Relaxed structures: amorphous SiO2/HfO2 with an oxide layer of 50% Mg and 50% Ta

Each slab has the added oxide between SiO2 below and HfO2 above. Learned potentials melted, quenched and relaxed it. DFT then relaxed only its middle, for up to 12 steps.

A slab (Hf24Mg4O110Si24Ta4), relaxed in r2SCAN:
166
Lattice="10.5 0 0 0 10.5 0 0 0 29" pbc="T T F"
O 0.204 5.249 5.296
O 2.096 7.242 5.429
O 9.776 2.42 5.551
O 7.37 8.236 5.634
O 7.091 1.838 5.697
O 10 7.893 5.652
O 4.869 7.239 5.765
O 8.949 10.359 5.76
Si 0.604 6.722 5.917
Si 10.411 3.842 6.133
Si 8.625 1.405 6.183
Si 8.78 8.806 6.233
O 4.255 3.054 6.301
Si 3.409 7.758 6.274
O 3.461 9.398 6.299
Si 6.324 7.329 6.487
Si 5.748 2.313 6.584
O 1.421 3.504 6.716
O 7.015 5.874 6.676
O 9.135 4.276 7.046
O 5.224 0.851 7.105
Si 2.862 2.906 7.223
Si 3.783 0.12 7.33
O 2.651 1.291 7.292
O 6.499 3.457 7.456
Si 7.624 4.631 7.5
O 0.657 6.54 7.534
O 8.755 1.414 7.826
O 3.221 7.095 7.752
O 8.639 8.682 7.882
O 6.136 8.044 7.951
Si 1.826 6.92 8.575
O 3.176 3.6 8.681
Si 7.291 8.768 8.841
O 3.758 9.966 8.791
O 7.843 4.937 9.064
O 7.026 10.352 9.088
Si 8.122 1.057 9.268
O 1.652 8.323 9.414
O 1.871 5.723 9.632
O 7.618 2.419 9.975
Si 2.814 4.431 10.015
Si 3.174 8.974 9.964
O 9.316 0.375 10.107
O 9.906 3.756 10.207
Si 8.297 3.903 10.262
O 4.122 7.713 10.316
O 7.842 8.256 10.252
Mg 9.934 8.306 10.434
O 4.17 5.079 10.626
O 1.964 3.388 10.879
Si 4.654 6.49 11.303
O 6.278 6.616 11.293
O 2.874 9.702 11.356
Si 0.438 3.448 11.474
O 0.359 9.655 11.459
Si 9.844 0.479 11.66
O 7.828 4.479 11.683
Si 7.607 7.44 11.72
O 9.187 7.011 11.763
O 10.484 1.92 11.905
Si 1.682 9.496 12.458
O 0.395 4.549 12.573
O 8.721 10.405 12.619
O 4.091 6.554 12.803
O 7.306 8.247 13.078
O 1.581 8.104 13.245
Si 7.634 4.395 13.307
Mg 10.248 6.185 13.25
O 1.428 0.254 13.375
O 7.691 2.795 13.572
O 6.169 4.973 13.68
O 3.363 2.026 13.977
O 8.786 5.124 14.185
Ta 8.266 9.45 14.321
O 4.874 9.607 14.404
Ta 4.73 5.931 14.562
O 9.806 8.618 14.759
Ta 1.936 1.396 14.859
O 8.455 0.728 14.965
Si 7.784 2.172 15.046
O 0.685 2.779 14.976
O 0.635 6.134 15.105
Hf 1.409 7.979 15.332
Mg 4.508 2.636 15.453
O 4.047 4.539 15.463
O 3.446 7.439 15.481
O 5.936 6.876 15.626
Hf 10.246 4.409 15.749
O 6.376 2.266 15.838
O 1.788 9.983 15.807
Ta 5.077 8.731 15.894
O 7.097 9.258 15.911
O 8.655 3.06 16.113
O 2.947 1.865 16.47
O 4.168 9.77 17.199
O 9.226 5.26 17.351
O 0.914 4.111 17.481
O 1.269 8.008 17.531
O 8.726 0.854 17.715
O 8.845 8.01 17.677
O 0.926 1.089 17.801
Hf 7.427 2.537 17.811
Hf 2.226 9.95 17.841
O 6.337 0.799 17.913
O 6.616 4.538 17.903
Hf 7.644 6.346 18.04
O 6.199 7.981 18.003
Hf 7.601 9.672 18.033
Hf 2.361 2.77 18.162
O 4.434 2.733 18.316
Mg 2.47 6.583 18.463
O 3.27 4.829 18.708
O 3.053 0.838 19.109
O 8.989 2.919 19.125
Hf 10.192 4.581 19.146
O 3.73 7.914 19.054
Hf 10.07 1.037 19.222
Hf 10.199 8.012 19.221
Hf 4.969 1 19.299
Hf 5.097 4.411 19.253
Si 5.264 7.968 19.475
O 8.819 6.241 19.617
O 0.975 9.657 19.632
O 8.928 9.693 19.579
O 0.928 6.279 19.673
O 5.974 6.395 19.74
O 6.29 2.667 19.793
O 1.004 2.821 19.771
O 5.97 9.535 19.77
O 5.036 0.978 21.396
O 10.287 0.979 21.395
O 5.036 4.478 21.397
O 10.286 4.477 21.392
O 5.036 7.977 21.393
O 10.285 7.984 21.394
O 2.315 0.982 21.589
O 7.565 0.976 21.594
O 2.314 4.481 21.591
O 7.563 4.475 21.591
O 2.314 7.983 21.586
O 7.564 7.979 21.592
Hf 1.2 2.731 21.877
Hf 6.449 2.725 21.88
Hf 1.2 6.233 21.874
Hf 6.45 6.227 21.879
Hf 1.197 9.733 21.875
Hf 6.449 9.728 21.88
Hf 3.784 0.979 22.98
Hf 9.037 0.977 22.982
Hf 3.786 4.48 22.982
Hf 9.037 4.476 22.978
Hf 3.784 7.981 22.977
Hf 9.036 7.98 22.98
O 10.332 6.232 23.347
O 5.074 9.728 23.348
O 10.328 9.733 23.35
O 2.639 2.732 23.406
O 5.08 2.728 23.354
O 7.89 2.728 23.407
O 10.332 2.731 23.35
O 2.64 6.233 23.401
O 5.082 6.232 23.353
O 7.892 6.227 23.402
O 2.633 9.732 23.405
O 7.885 9.728 23.413

A slab (Hf24Mg4O110Si24Ta4), relaxed in r2SCAN:
166
Lattice="10.5 0 0 0 10.5 0 0 0 29" pbc="T T F"
O 7.592 0.254 5.346
O 5.003 0.852 5.337
O 8.409 8.034 5.352
O 2.281 0.068 5.623
O 10.147 10.115 5.572
O 7.334 5.437 5.724
O 4.732 4.597 5.787
O 6.743 2.852 5.892
Si 8.635 9.6 5.874
Si 6.46 1.243 6.007
Si 3.574 0.929 6.135
O 3.147 2.494 6.09
O 2.041 4.934 6.06
O 9.927 5.965 6.157
Si 8.407 6.592 6.182
Si 6.264 4.363 6.342
Si 3.355 4.049 6.475
Si 0.918 10.482 6.521
Si 0.693 5.272 6.928
O 0.814 1.424 7.244
O 8.428 9.501 7.483
O 3.861 0.274 7.611
O 6.341 0.931 7.599
O 0.218 3.897 7.593
O 7.872 6.981 7.674
O 0.94 9.397 7.725
O 5.873 8.886 7.79
O 6.105 4.55 7.974
O 3.555 4.084 8.101
O 1.153 6.205 8.155
Si 7.405 8.448 8.179
Si 0.314 2.493 8.334
Si 5.293 10.36 8.252
O 9.287 2.164 8.727
Si 4.897 4.13 9.014
Si 0.644 9.571 9.348
O 1.278 2.548 9.608
O 5.372 2.703 9.579
Si 1.504 6.683 9.684
O 9.731 10.29 9.732
O 7.555 8.465 9.761
O 5.1 10.484 9.826
O 0.672 8.06 9.93
O 7.33 1.039 10.009
Si 8.896 1.167 9.956
O 3.062 7.001 10.024
O 1.724 0.015 10.129
O 4.81 5.137 10.259
Si 5.766 1.36 10.354
Si 1.99 1.533 10.651
O 1.114 5.553 10.831
O 3.47 1.846 11.042
Si 4.238 6.452 11.033
O 5.433 7.571 11.107
Si 6.947 8.105 11.188
O 9.269 1.763 11.443
O 7.224 3.924 11.82
O 7.927 6.919 11.795
O 5.792 1.381 11.963
O 1.256 2.002 12.127
O 7.155 9.448 12.075
O 9.908 4.173 12.265
Si 0.617 5.324 12.348
Si 10.238 2.512 12.485
O 3.761 6.077 12.53
O 10.477 6.678 12.911
Mg 3.353 1.979 12.961
Ta 6.499 2.743 13.037
Ta 7.881 5.446 12.96
O 4.803 3.387 13.478
O 1.508 4.604 13.531
O 6.206 5.816 13.467
Si 7.274 9.932 13.608
O 3.684 0.275 13.655
O 7.354 1.069 13.976
O 9.949 2.219 14.02
O 8.618 9.289 14.212
Hf 4.407 5.244 14.325
O 7.577 3.668 14.354
Hf 9.86 7.824 14.422
O 1.16 8.825 14.433
O 5.978 9.386 14.361
O 8.572 6.197 14.633
Si 4.497 9.958 14.701
Si 1.772 4.683 15.174
O 2.463 6.232 15.214
O 3.801 8.545 15.165
O 3.139 3.864 15.357
Hf 8.635 1.989 15.491
Ta 2.112 8.029 15.781
O 4.694 0.392 16.028
Mg 7.547 5.098 15.995
O 5.572 5.17 15.957
O 0.604 4.536 16.215
O 0.097 7.585 16.321
O 9.707 0.649 16.378
O 8.689 3.617 16.608
O 6.955 1.643 17.205
Mg 4.69 4.266 17.5
O 2.596 8.699 17.523
Ta 5.322 0.848 17.734
O 8.406 5.928 17.746
O 3.583 5.872 17.907
O 8.381 9.202 17.923
O 4.087 2.321 17.968
Hf 10.032 4.253 17.98
O 5.39 9.443 18.148
Hf 9.653 7.562 18.186
Hf 9.895 0.325 18.291
Mg 4.438 7.652 18.255
O 9.478 2.299 18.563
O 1.325 0.794 18.713
O 0.441 6.096 18.747
O 1.325 3.727 18.799
O 6.338 4.042 18.831
O 0.297 9.011 19.022
Hf 7.6 2.398 19.326
O 6.093 7.341 19.3
Hf 2.595 2.28 19.374
Hf 2.324 5.612 19.366
Hf 7.057 9.253 19.431
Hf 2.2 9.431 19.395
O 6.227 0.821 19.508
Hf 7.256 5.74 19.465
O 3.492 0.448 19.906
O 8.619 0.411 19.914
O 8.711 4.206 19.894
O 8.573 7.496 19.938
O 3.148 7.596 19.874
O 3.515 4.049 19.971
O 2.216 2.288 21.536
O 7.465 2.292 21.547
O 2.213 5.792 21.54
O 2.212 9.284 21.536
O 7.459 9.287 21.549
O 7.46 5.794 21.553
O 4.745 2.288 21.737
O 9.992 2.29 21.741
O 4.743 5.788 21.734
O 9.989 5.789 21.741
O 4.74 9.285 21.742
O 9.988 9.285 21.745
Hf 3.631 0.536 22.019
Hf 8.88 0.537 22.031
Hf 3.629 4.037 22.019
Hf 8.877 4.038 22.034
Hf 3.626 7.536 22.022
Hf 8.873 7.537 22.035
Hf 0.969 2.286 23.124
Hf 6.214 2.286 23.131
Hf 0.964 5.786 23.127
Hf 6.209 5.787 23.134
Hf 0.968 9.284 23.126
Hf 6.213 9.285 23.134
O 2.262 0.534 23.49
O 7.509 0.539 23.502
O 2.263 4.033 23.493
O 7.509 4.034 23.508
O 2.263 7.539 23.5
O 7.509 7.541 23.514
O 5.067 0.538 23.553
O 10.322 0.537 23.553
O 5.066 4.04 23.55
O 10.322 4.04 23.555
O 5.066 7.534 23.553
O 10.32 7.534 23.558

A slab (Hf24Mg4O110Si24Ta4), relaxed in r2SCAN:
166
Lattice="10.5 0 0 0 10.5 0 0 0 29" pbc="T T F"
O 1.678 7.81 5.112
O 2.26 10.498 5.345
O 1.025 2.388 5.555
O 1.518 5.007 5.61
O 9.948 6.637 5.577
O 4.038 8.484 5.764
O 7.526 5.428 5.883
Si 1.042 6.544 5.894
Si 2.509 8.99 5.87
Si 2.102 1.363 6.22
O 3.497 2.172 6.21
O 5.216 6.1 6.245
O 5.747 3.474 6.285
Si 0.705 3.779 6.33
O 9.637 4.157 6.303
O 5.687 0.768 6.37
Si 9.001 5.64 6.432
Si 6.244 4.941 6.731
Si 4.978 2.168 6.824
Si 4.938 7.596 6.773
O 6.199 8.6 7.045
O 2.074 9.091 7.423
O 1.365 6.654 7.493
Si 6.011 10.142 7.511
O 1.629 1.094 7.769
O 0.963 3.523 7.932
O 8.922 6.267 7.924
O 4.189 7.248 8.141
O 7.383 0.137 8.179
O 9.574 1.588 8.228
O 6.573 4.87 8.338
Si 1.471 7.997 8.418
O 4.911 2.234 8.468
O 4.709 10.22 8.537
Si 0.591 2.062 8.572
O 10.448 8.305 8.845
Si 8.236 1.189 9.047
O 7.548 2.635 9.203
Si 9.387 7.141 9.228
Si 4.5 1.007 9.494
Si 7.151 4.104 9.661
Si 3.896 7.232 9.77
O 2.319 7.808 9.766
O 8.104 7.749 10.082
O 0.668 1.879 10.152
O 3.18 0.765 10.308
O 3.907 5.671 10.292
O 10.308 6.293 10.29
O 8.391 0.553 10.525
O 5.783 1.015 10.492
O 8.402 4.689 10.57
O 5.977 4.084 10.73
O 4.503 8.255 10.817
Mg 2.947 9.511 11.099
Si 4.57 4.579 11.294
Si 9.803 5.127 11.293
Si 7.022 0.606 11.358
O 0.375 3.972 11.502
O 3.718 3.237 11.554
Si 7.771 8.155 11.63
Si 0.417 2.335 11.691
O 6.832 9.515 11.871
O 1.392 8.885 12.244
O 6.843 7.05 12.364
O 9.16 8.392 12.413
O 9.635 1.844 12.451
O 1.711 1.857 12.538
Si 3.285 2.109 12.664
O 4.915 5.265 12.735
O 4.066 0.643 12.823
O 6.797 1.374 12.772
O 9.749 5.871 12.79
Ta 0.357 7.757 13.132
Si 5.789 6.419 13.412
Hf 5.665 10.337 13.641
O 1.948 6.756 13.799
Mg 8.477 1.593 13.89
O 4.64 7.523 13.946
O 3.575 2.805 14.096
Mg 8.771 5.071 14.363
O 7.586 10.296 14.505
O 6.744 5.884 14.643
Si 3.281 6.843 14.7
O 0.083 8.472 14.904
O 8.93 3.222 14.961
O 3.781 5.471 15.367
O 5.194 10.418 15.532
Hf 3.143 3.612 15.778
O 1.221 3.975 15.789
O 9.063 6.342 15.881
O 2.986 7.77 16.049
O 1.142 1.423 16.367
Hf 10.226 2.906 16.429
O 5.972 8.193 16.403
Hf 7.107 9.983 16.366
Hf 7.121 6.631 16.546
Ta 10.106 7.835 16.614
Mg 4.261 9.08 16.674
O 8.587 0.986 16.784
O 4.277 2.442 16.912
O 8.314 8.447 17.026
O 0.938 6.569 17.085
O 9.786 4.238 17.845
Ta 2.679 6.753 17.83
O 0.26 9.377 17.785
O 6.643 5.368 17.922
O 3.124 4.958 17.993
O 3.254 10.244 17.966
O 6.488 0.436 18.092
Hf 1.405 0.765 18.134
O 4.16 7.83 18.426
Hf 4.661 1.329 18.473
O 10.201 1.743 18.63
Ta 8.389 1.135 18.687
O 9.683 7.155 18.887
O 2.603 2.134 19.057
O 7.642 2.66 19.298
O 1.81 7.624 19.341
Hf 10.076 5.238 19.409
O 5.042 2.886 19.599
Hf 6.534 4.36 19.649
Hf 10.344 8.814 19.743
Hf 3.221 3.92 19.787
Hf 3.316 9.113 19.774
O 8.778 10.184 19.911
O 1.453 10.127 20.103
O 1.435 4.958 20.177
O 4.669 10.48 20.184
O 4.792 5.246 20.259
O 8.31 5.172 20.267
O 3.15 3.858 21.866
O 6.653 3.858 21.867
O 10.153 3.859 21.869
O 3.152 9.108 21.855
O 6.649 9.11 21.856
O 10.152 9.113 21.854
O 3.151 1.134 22.05
O 10.152 6.385 22.049
O 6.652 1.135 22.053
O 10.152 1.139 22.051
O 3.152 6.382 22.061
O 6.653 6.382 22.059
Hf 1.401 0.019 22.337
Hf 4.9 0.018 22.335
Hf 8.402 0.021 22.336
Hf 1.401 5.267 22.35
Hf 4.902 5.268 22.351
Hf 8.402 5.267 22.351
Hf 3.152 2.6 23.445
Hf 6.652 2.6 23.448
Hf 10.152 2.601 23.449
Hf 3.152 7.856 23.442
Hf 6.653 7.857 23.442
Hf 10.152 7.855 23.436
O 1.403 3.893 23.822
O 4.9 3.893 23.82
O 8.401 3.893 23.824
O 1.401 9.146 23.808
O 4.9 9.147 23.809
O 8.398 9.146 23.805
O 1.401 1.451 23.868
O 4.9 1.451 23.866
O 8.402 1.451 23.87
O 1.397 6.706 23.871
O 4.902 6.706 23.874
O 8.405 6.707 23.871

A slab (Hf24Mg4O110Si24Ta4), relaxed in r2SCAN:
166
Lattice="10.5 0 0 0 10.5 0 0 0 29" pbc="T T F"
O 0.426 2.668 5.209
O 3.056 2.138 5.331
O 5.72 2.302 5.274
O 8.345 2.953 5.362
O 6.562 4.777 5.84
Si 6.883 3.196 5.969
Si 4.426 1.811 6.122
Si 9.728 3.36 6.07
Si 1.737 2.535 6.165
O 10.031 4.957 6.195
O 4.343 6.039 6.164
O 3.531 8.483 6.242
O 1.696 6.511 6.343
O 4.562 0.267 6.499
Si 3.181 6.99 6.744
O 1.871 3.975 6.933
Si 5.746 5.693 6.889
Si 0.891 5.282 7.035
O 1.403 1.349 7.241
O 6.633 6.939 7.377
Si 4.098 9.515 7.365
O 4.299 2.592 7.545
O 6.863 2.815 7.564
O 9.836 2.84 7.624
O 9.449 0.381 8.099
Si 0.095 1.511 8.197
O 5.412 4.876 8.25
O 5.341 8.984 8.254
Si 5.512 3.273 8.364
O 3.284 7.019 8.379
O 7.892 8.933 8.426
O 2.936 9.624 8.517
O 0.522 5.616 8.573
Si 6.588 8.017 8.581
O 10.272 8.274 8.685
Si 9.281 9.533 8.992
Si 2.958 8.242 9.433
Si 0.257 7.005 9.597
O 0.538 1.86 9.685
O 5.757 2.842 9.88
O 6.212 7.196 9.949
O 8.351 3.729 10.111
Mg 10.157 4.309 10.063
O 1.644 7.69 10.189
O 4.075 8.555 10.58
O 9.35 9.975 10.571
O 9.842 6.311 10.661
Si 6.943 3.562 10.761
O 4.109 0.719 11.022
Si 5.455 6.284 11.093
O 3.823 5.811 11.185
Mg 0.33 0.941 11.323
O 6.282 4.939 11.287
O 1.295 4.398 11.436
Si 4.53 9.732 11.596
O 3.71 3.306 11.758
Si 2.843 4.675 11.836
Mg 7.973 9.734 11.919
Si 3.563 1.762 12.133
O 7.059 2.59 12.095
O 6.05 9.889 12.103
O 9.909 2.474 12.175
O 2.028 1.334 12.498
O 5.713 7.123 12.457
Si 8.45 2.275 12.875
O 3.528 9.459 12.862
O 8.199 0.733 13.268
Hf 0.319 3.955 13.386
O 8.772 8.749 13.442
O 2.402 4.808 13.496
O 4.301 1.382 13.577
Mg 6.227 0.738 13.698
O 0.527 10.283 13.666
O 8.697 3.378 14.04
O 10.195 5.656 14.018
Si 5.792 6.624 13.988
Ta 2.463 10.422 14.073
O 7.205 5.782 14.182
O 4.548 5.701 14.321
Hf 8.829 6.982 14.429
Si 9.801 9.59 14.462
O 5.711 7.983 14.838
Si 3.261 4.984 14.907
O 6.278 2.445 15.101
O 0.856 3.079 15.092
O 2.43 8.88 15.096
O 10.396 8.198 15.164
O 3.694 3.542 15.452
O 5.688 0.057 15.725
O 2.915 0.895 15.651
Hf 7.512 3.894 15.717
O 9.205 10.471 15.668
Ta 4.543 1.887 15.839
O 2.437 5.814 16.035
O 7.956 7.701 16.065
Hf 1.498 7.716 16.384
Ta 6.445 8.866 16.375
O 9.357 4.069 16.484
O 6.234 5.149 16.485
Si 0.214 3.214 16.569
O 0.041 1.8 17.427
O 4.564 2.311 17.639
Hf 9.57 10.458 17.631
O 1.226 3.84 17.712
O 5.53 8.119 17.749
O 0.561 9.199 17.67
O 2.854 7.872 17.798
O 7.719 9.604 17.811
O 7.326 3.228 17.891
O 0.654 6.575 18.019
Hf 6.202 5.1 18.411
Hf 2.356 5.463 18.407
O 4.379 5.85 18.703
O 7.453 6.425 19.048
O 8.976 1.06 19.277
Hf 0.871 2.606 19.419
Hf 4.034 7.886 19.416
Hf 0.902 8.069 19.442
Hf 7.531 8.307 19.424
O 2.428 1.429 19.485
Hf 4.345 2.095 19.633
Ta 7.718 2.4 19.561
O 6.13 1.245 19.733
O 9.463 8.889 19.849
O 2.34 3.977 19.904
O 9.345 3.555 19.963
O 5.837 3.772 19.96
O 2.319 6.651 19.994
O 5.765 8.954 20.045
O 2.493 9.194 19.986
O 0.637 2.68 21.61
O 4.139 2.68 21.607
O 7.647 2.678 21.61
O 0.636 7.932 21.599
O 4.138 7.932 21.6
O 7.642 7.927 21.602
O 0.635 5.206 21.802
O 4.136 5.205 21.803
O 7.639 5.204 21.802
O 0.636 10.459 21.794
O 4.141 10.458 21.796
O 7.64 10.455 21.791
Hf 2.384 4.091 22.093
Hf 5.887 4.093 22.094
Hf 9.387 4.087 22.097
Hf 2.386 9.344 22.08
Hf 5.889 9.341 22.083
Hf 9.388 9.338 22.08
Hf 0.637 1.423 23.189
Hf 4.14 1.427 23.189
Hf 7.64 1.42 23.189
Hf 0.635 6.679 23.186
Hf 4.135 6.68 23.186
Hf 7.638 6.677 23.188
O 2.387 0.277 23.608
O 5.892 0.277 23.612
O 9.386 0.272 23.61
O 2.389 2.718 23.564
O 5.887 2.719 23.563
O 9.388 2.715 23.572
O 2.384 5.53 23.616
O 5.887 5.532 23.616
O 9.385 5.528 23.619
O 2.384 7.971 23.552
O 5.883 7.973 23.558
O 9.387 7.97 23.558

A slab (Hf24Mg4O110Si24Ta4), relaxed in r2SCAN:
166
Lattice="10.5 0 0 0 10.5 0 0 0 29" pbc="T T F"
O 8.34 2.939 5.197
O 9.342 5.638 5.436
O 2.795 9.296 5.627
O 4.373 0.968 5.785
O 0.444 3.66 5.795
O 0.24 7.899 5.761
Si 9.357 4.074 5.883
O 2.63 5.498 5.901
O 7.881 7.636 6.157
O 5.598 9.187 6.207
O 5.832 3.13 6.325
Si 9.432 7.019 6.304
Si 4.148 9.952 6.332
O 2.979 3.093 6.402
Si 1.805 4.212 6.527
O 5.072 6.774 6.495
Si 1.552 8.604 6.5
Si 4.413 2.364 6.633
Si 7.42 2.819 6.605
Si 6.339 7.835 6.771
Si 3.541 6.37 6.95
O 8.438 3.956 7.281
O 2.469 7.542 7.364
O 0.802 9.751 7.363
O 7.462 1.465 7.538
O 9.897 6.681 7.844
O 3.784 10.035 7.925
O 1.189 4.68 7.984
O 4.423 2.023 8.222
O 3.766 5.393 8.224
O 6.7 7.83 8.349
Si 0.62 0.262 8.603
O 9.77 1.144 8.589
O 1.883 1.278 8.603
Si 3.447 0.871 8.786
Si 0.252 5.694 8.845
Si 8.202 1.289 8.993
Si 4.241 5.645 9.743
O 7.901 2.623 9.842
O 9.798 4.929 9.893
O 5.82 5.917 9.884
O 1.095 6.639 9.911
Si 6.704 7.274 9.858
O 7.859 10.446 9.886
O 0.536 9.912 9.972
O 3.388 0.438 10.328
O 3.575 7.002 10.314
O 3.82 4.31 10.564
O 8.089 6.795 10.561
O 6.129 8.585 10.588
O 5.758 0.76 10.973
Si 6.795 10.007 11.05
Si 2.146 7.109 11.056
Si 9.037 5.608 11.163
Si 7.604 2.91 11.414
O 6.058 3.355 11.545
Si 4.281 0.742 11.608
Si 0.719 9.743 11.556
O 1.877 8.583 11.691
Si 4.548 3.64 11.854
O 8.364 4.31 11.9
O 3.773 2.204 12.2
O 1.183 0.639 12.279
O 8.01 1.662 12.277
O 9.892 9.146 12.277
O 9.893 6.212 12.404
O 2.331 6.269 12.433
O 6.873 9.596 12.648
O 4.227 10.109 12.721
O 4.421 4.649 13.094
Ta 1.42 2.178 13.454
O 1.983 3.995 13.498
Si 5.432 9.257 13.453
Si 2.982 5.271 13.564
O 4.953 7.764 13.663
Ta 9.573 7.877 13.746
O 10.186 2.706 13.798
Mg 8.485 1.742 14.081
Mg 2.662 7.931 14.163
Hf 9.294 4.71 14.356
O 8.444 6.485 14.454
O 0.671 7.668 14.452
O 7.769 3.574 14.652
O 3.205 6.134 14.867
O 5.725 10.008 14.859
O 1.905 1.536 15.014
O 8.769 9.143 14.982
O 3.001 9.444 15.202
Mg 5.192 6.598 15.3
O 4.718 1.876 15.481
O 7.587 1.136 15.674
Hf 6.274 2.909 15.94
Ta 7.247 9.753 15.936
O 10.239 4.758 16.079
Hf 3.382 0.488 16.176
O 5.627 4.866 16.164
O 6.248 8.002 16.377
O 1.931 0.594 17.621
O 4.229 10.028 17.819
O 6.952 10.012 17.762
O 6.55 3.09 17.861
O 3.91 3.285 17.9
O 9.287 3.048 17.97
Ta 10.4 4.821 18.013
O 9.402 6.599 17.955
O 4.376 6.701 18.027
O 9.674 10.188 18.069
Hf 5.201 4.725 18.158
Hf 5.437 8.491 18.205
Hf 0.217 1.47 18.425
O 1.191 3.361 18.419
Mg 0 8.344 18.39
O 1.41 5.878 18.542
O 1.783 8.506 19.131
O 6.847 5.066 19.396
Hf 2.873 10.264 19.426
Hf 2.89 2.958 19.532
Hf 7.863 2.992 19.465
Hf 2.899 6.816 19.485
O 6.931 8.215 19.488
Hf 8.14 10.174 19.494
Hf 8.186 6.619 19.572
O 6.992 1.273 19.735
O 1.532 1.286 19.933
O 3.892 4.882 19.944
O 9.469 4.857 19.871
O 4.077 1.38 19.994
O 9.42 1.419 19.998
O 9.404 8.348 20.026
O 4.188 8.471 19.966
O 2.978 3.139 21.63
O 8.23 3.138 21.621
O 2.98 6.637 21.632
O 8.231 6.638 21.62
O 2.978 10.14 21.631
O 8.229 10.139 21.621
O 0.257 3.135 21.821
O 5.504 3.134 21.826
O 0.258 6.636 21.819
O 5.505 6.633 21.824
O 0.256 10.134 21.822
O 5.504 10.134 21.826
Hf 4.391 1.385 22.118
Hf 9.643 1.385 22.106
Hf 4.391 4.884 22.117
Hf 9.643 4.885 22.105
Hf 4.393 8.384 22.116
Hf 9.644 8.384 22.105
Hf 1.726 3.134 23.213
Hf 6.98 3.133 23.208
Hf 1.726 6.634 23.213
Hf 6.98 6.633 23.207
Hf 1.726 10.133 23.214
Hf 6.98 10.133 23.208
O 0.58 1.384 23.634
O 3.021 1.387 23.59
O 5.834 1.383 23.639
O 8.273 1.387 23.578
O 0.579 4.885 23.635
O 3.021 4.884 23.589
O 5.833 4.884 23.639
O 8.273 4.886 23.576
O 0.579 8.383 23.636
O 3.021 8.386 23.587
O 5.833 8.383 23.639
O 8.272 8.385 23.575
